Relaxed structures: P42/mnm RuO2(101) on I4/mmm Sr2ZnN2(110)

3 cells of RuO2(101) on 2 of Sr2ZnN2(110), with [10-1] along [1-10]; the film is strained by −0.2% and −4.6% in the plane and +2.3% along its normal. The learned potential PET-MAD placed the film on the substrate, for up to three pairs of terminations. DFT then relaxed up to 6 Å on each side of the interface, with the rest of the substrate held and the rest of the film rigid, and the same atoms of each slab alone.

The interface (36 N, 60 O, 30 Ru, 36 Sr and 18 Zn atoms), relaxed in r2SCAN+rVV10:
180
Lattice="5.4323 0 0 0 12.7838 0 0 0 50.4" pbc="T T F"
Zn 2.713 6.39 7.591
Zn 5.429 12.782 7.591
N 5.43 1.817 7.701
Sr 2.716 2.091 7.651
Sr 0.002 4.302 7.651
N 2.705 4.569 7.701
N 2.714 8.209 7.701
Sr 0 8.483 7.651
Sr 2.718 10.694 7.651
N 5.421 10.961 7.701
Zn 2.715 0 10.293
N 2.714 1.82 10.294
Sr 5.432 2.016 10.333
Sr 2.715 4.378 10.334
N 5.427 4.57 10.295
Zn 5.431 6.392 10.293
N 5.43 8.212 10.294
Sr 2.716 8.408 10.333
Sr 5.431 10.77 10.334
N 2.711 10.962 10.295
Zn 0 0 13.027
N 0 1.826 13.027
Sr 2.716 2.022 13.027
Sr 0 4.37 13.027
N 2.716 4.566 13.027
Zn 2.716 6.392 13.027
N 2.716 8.218 13.027
Sr 0 8.414 13.027
Sr 2.716 10.761 13.027
N 0 10.957 13.027
Zn 2.716 0 15.743
N 2.716 1.826 15.743
Sr 0 2.022 15.743
Sr 2.716 4.37 15.743
N 0 4.566 15.743
Zn 0 6.392 15.743
N 0 8.218 15.743
Sr 2.716 8.414 15.743
Sr 0 10.761 15.743
N 2.716 10.957 15.743
Zn 0 0 18.46
N 0 1.826 18.46
Sr 2.716 2.022 18.46
Sr 0 4.37 18.46
N 2.716 4.566 18.46
Zn 2.716 6.392 18.46
N 2.716 8.218 18.46
Sr 0 8.414 18.46
Sr 2.716 10.761 18.46
N 0 10.957 18.46
Zn 2.716 0 21.176
N 2.716 1.826 21.176
Sr 0 2.022 21.176
Sr 2.716 4.37 21.176
N 0 4.566 21.176
Zn 0 6.392 21.176
N 0 8.218 21.176
Sr 2.716 8.414 21.176
Sr 0 10.761 21.176
N 2.716 10.957 21.176
Zn 0 0 23.892
N 0 1.826 23.892
Sr 2.716 2.022 23.892
Sr 0 4.37 23.892
N 2.716 4.566 23.892
Zn 2.716 6.392 23.892
N 2.716 8.218 23.892
Sr 0 8.414 23.892
Sr 2.716 10.761 23.892
N 0 10.957 23.892
N 0.017 8.157 26.517
N 2.733 11.008 26.518
Zn 2.713 0.039 26.556
N 2.699 1.862 26.614
Sr 5.41 1.986 26.626
Sr 2.693 4.396 26.628
N 5.416 4.52 26.616
Zn 5.429 6.343 26.556
Sr 2.725 8.429 26.59
Sr 0.008 10.736 26.591
Sr 0.001 8.329 29.167
N 2.814 8.48 29.202
N 0.098 10.675 29.203
Sr 2.716 10.826 29.168
N 0.006 1.631 29.307
Sr 2.624 1.996 29.255
Sr 5.341 4.375 29.257
N 2.723 4.74 29.312
Zn 2.721 6.572 29.286
Zn 0.003 12.583 29.287
O 4.02 3.019 30.901
O 1.304 3.349 30.899
O 4.139 7.058 30.874
O 1.33 7.353 30.871
O 4.045 11.799 30.872
O 1.422 12.096 30.874
Ru 2.855 8.409 31.398
Ru 0.139 10.744 31.397
Ru 0.08 2.12 31.599
Ru 2.796 4.249 31.596
Ru 2.841 0.027 31.861
Ru 0.125 6.342 31.859
O 4.426 9.369 32.237
O 1.71 9.784 32.236
O 1.629 1.28 32.517
O 4.346 5.089 32.517
O 4.441 0.885 32.571
O 1.726 5.484 32.57
O 0.309 2.983 33.428
O 3.025 3.386 33.427
O 3.013 7.709 33.361
O 0.296 11.443 33.361
O 0.33 7.252 33.509
O 3.046 11.9 33.51
Ru 4.561 8.565 34.173
Ru 1.845 10.587 34.173
Ru 1.867 2.142 34.257
Ru 4.582 4.227 34.256
Ru 1.916 6.403 34.278
Ru 4.632 12.748 34.278
O 0.728 0.842 35.089
O 3.439 1.255 35.094
O 0.722 5.112 35.094
O 3.444 5.526 35.089
O 0.707 9.364 35.055
O 3.423 9.787 35.055
O 2.033 2.979 36.035
O 4.749 3.389 36.035
O 2.044 7.247 36.034
O 4.727 7.685 35.998
O 2.011 11.466 35.998
O 4.76 11.904 36.034
Ru 3.592 2.118 36.855
Ru 0.877 4.248 36.853
Ru 3.592 6.38 36.855
Ru 0.877 8.509 36.853
Ru 3.592 10.641 36.855
Ru 0.877 12.77 36.853
O 2.461 0.823 37.676
O 5.167 1.285 37.674
O 2.461 5.084 37.676
O 5.167 5.546 37.674
O 2.461 9.346 37.676
O 5.167 9.808 37.674
O 3.766 2.969 38.625
O 1.051 3.399 38.623
O 3.766 7.23 38.625
O 1.051 7.66 38.623
O 3.766 11.491 38.625
O 1.051 11.921 38.623
Ru 5.326 2.14 39.47
Ru 2.611 4.231 39.47
Ru 5.326 6.401 39.47
Ru 2.611 8.492 39.47
Ru 5.326 10.662 39.47
Ru 2.611 12.753 39.47
O 4.167 0.846 40.284
O 1.45 1.26 40.285
O 4.167 5.107 40.284
O 1.45 5.521 40.285
O 4.167 9.368 40.284
O 1.45 9.783 40.285
O 0.058 3.005 41.231
O 2.776 3.361 41.23
O 0.058 7.266 41.231
O 2.776 7.622 41.23
O 0.058 11.527 41.231
O 2.776 11.883 41.23
Ru 4.343 0.092 42.047
Ru 4.343 4.354 42.047
Ru 4.343 8.615 42.047
Ru 1.627 2.013 42.051
Ru 1.627 6.274 42.051
Ru 1.627 10.535 42.051
O 0.391 0.894 42.843
O 3.108 1.218 42.844
O 0.391 5.156 42.843
O 3.108 5.479 42.844
O 0.391 9.417 42.843
O 3.108 9.74 42.844

The slab of I4/mmm Sr2ZnN2(110) alone (36 N, 36 Sr and 18 Zn atoms), relaxed in r2SCAN+rVV10:
90
Lattice="5.4323 0 0 0 12.7838 0 0 0 35.84" pbc="T T F"
Sr 2.716 2.091 7.112
Sr 0.002 4.302 7.112
Zn 2.713 6.39 7.051
Sr 0 8.483 7.112
Sr 2.718 10.694 7.112
Zn 5.429 12.782 7.051
N 5.43 1.817 7.162
N 2.705 4.569 7.162
N 2.714 8.209 7.162
N 5.421 10.961 7.162
Zn 2.715 0 9.754
N 2.714 1.82 9.755
Sr 5.432 2.016 9.794
Sr 2.715 4.378 9.795
N 5.427 4.57 9.756
Zn 5.431 6.392 9.754
N 5.43 8.212 9.755
Sr 2.716 8.408 9.794
Sr 5.431 10.77 9.795
N 2.711 10.962 9.756
Zn 0 0 12.488
N 0 1.826 12.488
Sr 2.716 2.022 12.488
Sr 0 4.37 12.488
N 2.716 4.566 12.488
Zn 2.716 6.392 12.488
N 2.716 8.218 12.488
Sr 0 8.414 12.488
Sr 2.716 10.761 12.488
N 0 10.957 12.488
Zn 2.716 0 15.204
N 2.716 1.826 15.204
Sr 0 2.022 15.204
Sr 2.716 4.37 15.204
N 0 4.566 15.204
Zn 0 6.392 15.204
N 0 8.218 15.204
Sr 2.716 8.414 15.204
Sr 0 10.761 15.204
N 2.716 10.957 15.204
Zn 0 0 17.92
N 0 1.826 17.92
Sr 2.716 2.022 17.92
Sr 0 4.37 17.92
N 2.716 4.566 17.92
Zn 2.716 6.392 17.92
N 2.716 8.218 17.92
Sr 0 8.414 17.92
Sr 2.716 10.761 17.92
N 0 10.957 17.92
Zn 2.716 0 20.637
N 2.716 1.826 20.637
Sr 0 2.022 20.637
Sr 2.716 4.37 20.637
N 0 4.566 20.637
Zn 0 6.392 20.637
N 0 8.218 20.637
Sr 2.716 8.414 20.637
Sr 0 10.761 20.637
N 2.716 10.957 20.637
Zn 0 0 23.353
N 0 1.826 23.353
Sr 2.716 2.022 23.353
Sr 0 4.37 23.353
N 2.716 4.566 23.353
Zn 2.716 6.392 23.353
N 2.716 8.218 23.353
Sr 0 8.414 23.353
Sr 2.716 10.761 23.353
N 0 10.957 23.353
Zn 2.717 -0.001 26.087
N 2.717 1.822 26.083
Sr 0.001 2.01 26.053
Sr 2.717 4.381 26.054
N 0 4.568 26.084
Zn 0.001 6.391 26.087
N 0.001 8.214 26.083
Sr 2.717 8.402 26.053
Sr 0.001 10.773 26.054
N 2.716 10.959 26.084
N 0.002 1.822 28.678
Sr 2.717 2.086 28.736
Sr 0.001 4.302 28.737
N 2.715 4.565 28.679
N 2.718 8.214 28.678
Sr 0.001 8.478 28.736
Sr 2.718 10.694 28.737
N 5.431 10.957 28.679
Zn 2.717 6.389 28.787
Zn 0.001 12.781 28.787

The strained slab of P42/mnm RuO2(101) alone (60 O and 30 Ru atoms), relaxed in r2SCAN+rVV10:
90
Lattice="5.4323 0 0 0 12.7838 0 0 0 25.6" pbc="T T F"
O 4.059 3.018 6.82
O 1.345 3.339 6.821
O 4.059 7.279 6.82
O 1.345 7.601 6.821
O 4.06 11.54 6.82
O 1.345 11.862 6.821
Ru 0.106 2.223 7.606
Ru 2.823 4.136 7.606
Ru 0.106 6.484 7.606
Ru 2.823 8.397 7.606
Ru 0.106 10.746 7.606
Ru 2.823 12.658 7.606
O 4.401 0.87 8.421
O 1.685 1.227 8.421
O 4.401 5.131 8.421
O 1.685 5.488 8.421
O 4.401 9.392 8.421
O 1.685 9.749 8.421
O 0.317 2.981 9.365
O 3.034 3.377 9.365
O 0.317 7.243 9.365
O 3.034 7.638 9.365
O 0.317 11.504 9.365
O 3.034 11.9 9.365
Ru 1.861 2.099 10.183
Ru 4.577 4.26 10.184
Ru 1.861 6.36 10.183
Ru 4.577 8.521 10.183
Ru 1.861 10.621 10.183
Ru 4.577 12.782 10.183
O 0.701 0.846 11.032
O 3.418 1.25 11.033
O 0.702 5.107 11.032
O 3.417 5.511 11.033
O 0.701 9.369 11.032
O 3.417 9.773 11.033
O 2.018 2.968 11.969
O 4.734 3.39 11.969
O 2.019 7.23 11.968
O 4.734 7.652 11.969
O 2.018 11.491 11.969
O 4.734 11.912 11.969
Ru 3.58 2.113 12.804
Ru 0.864 4.243 12.803
Ru 3.58 6.374 12.804
Ru 0.864 8.504 12.803
Ru 3.58 10.636 12.804
Ru 0.864 12.765 12.803
O 2.449 0.818 13.625
O 5.154 1.28 13.623
O 2.449 5.079 13.625
O 5.154 5.541 13.623
O 2.449 9.341 13.625
O 5.154 9.803 13.623
O 3.753 2.964 14.574
O 1.038 3.394 14.572
O 3.753 7.225 14.574
O 1.038 7.655 14.572
O 3.753 11.486 14.574
O 1.038 11.916 14.572
Ru 5.313 2.135 15.419
Ru 2.598 4.226 15.419
Ru 5.313 6.396 15.419
Ru 2.598 8.487 15.419
Ru 5.313 10.657 15.419
Ru 2.598 12.748 15.419
O 4.154 0.841 16.233
O 1.438 1.255 16.234
O 4.154 5.102 16.233
O 1.438 5.516 16.234
O 4.154 9.363 16.233
O 1.438 9.778 16.234
O 0.045 3 17.18
O 2.763 3.356 17.179
O 0.045 7.261 17.18
O 2.763 7.617 17.179
O 0.045 11.522 17.18
O 2.763 11.878 17.179
Ru 4.331 0.087 17.996
Ru 1.615 2.008 18.001
Ru 4.331 4.348 17.996
Ru 1.615 6.269 18.001
Ru 4.331 8.61 17.996
Ru 1.615 10.53 18.001
O 0.378 0.889 18.792
O 3.095 1.212 18.794
O 0.378 5.151 18.792
O 3.095 5.474 18.794
O 0.378 9.412 18.792
O 3.095 9.735 18.794
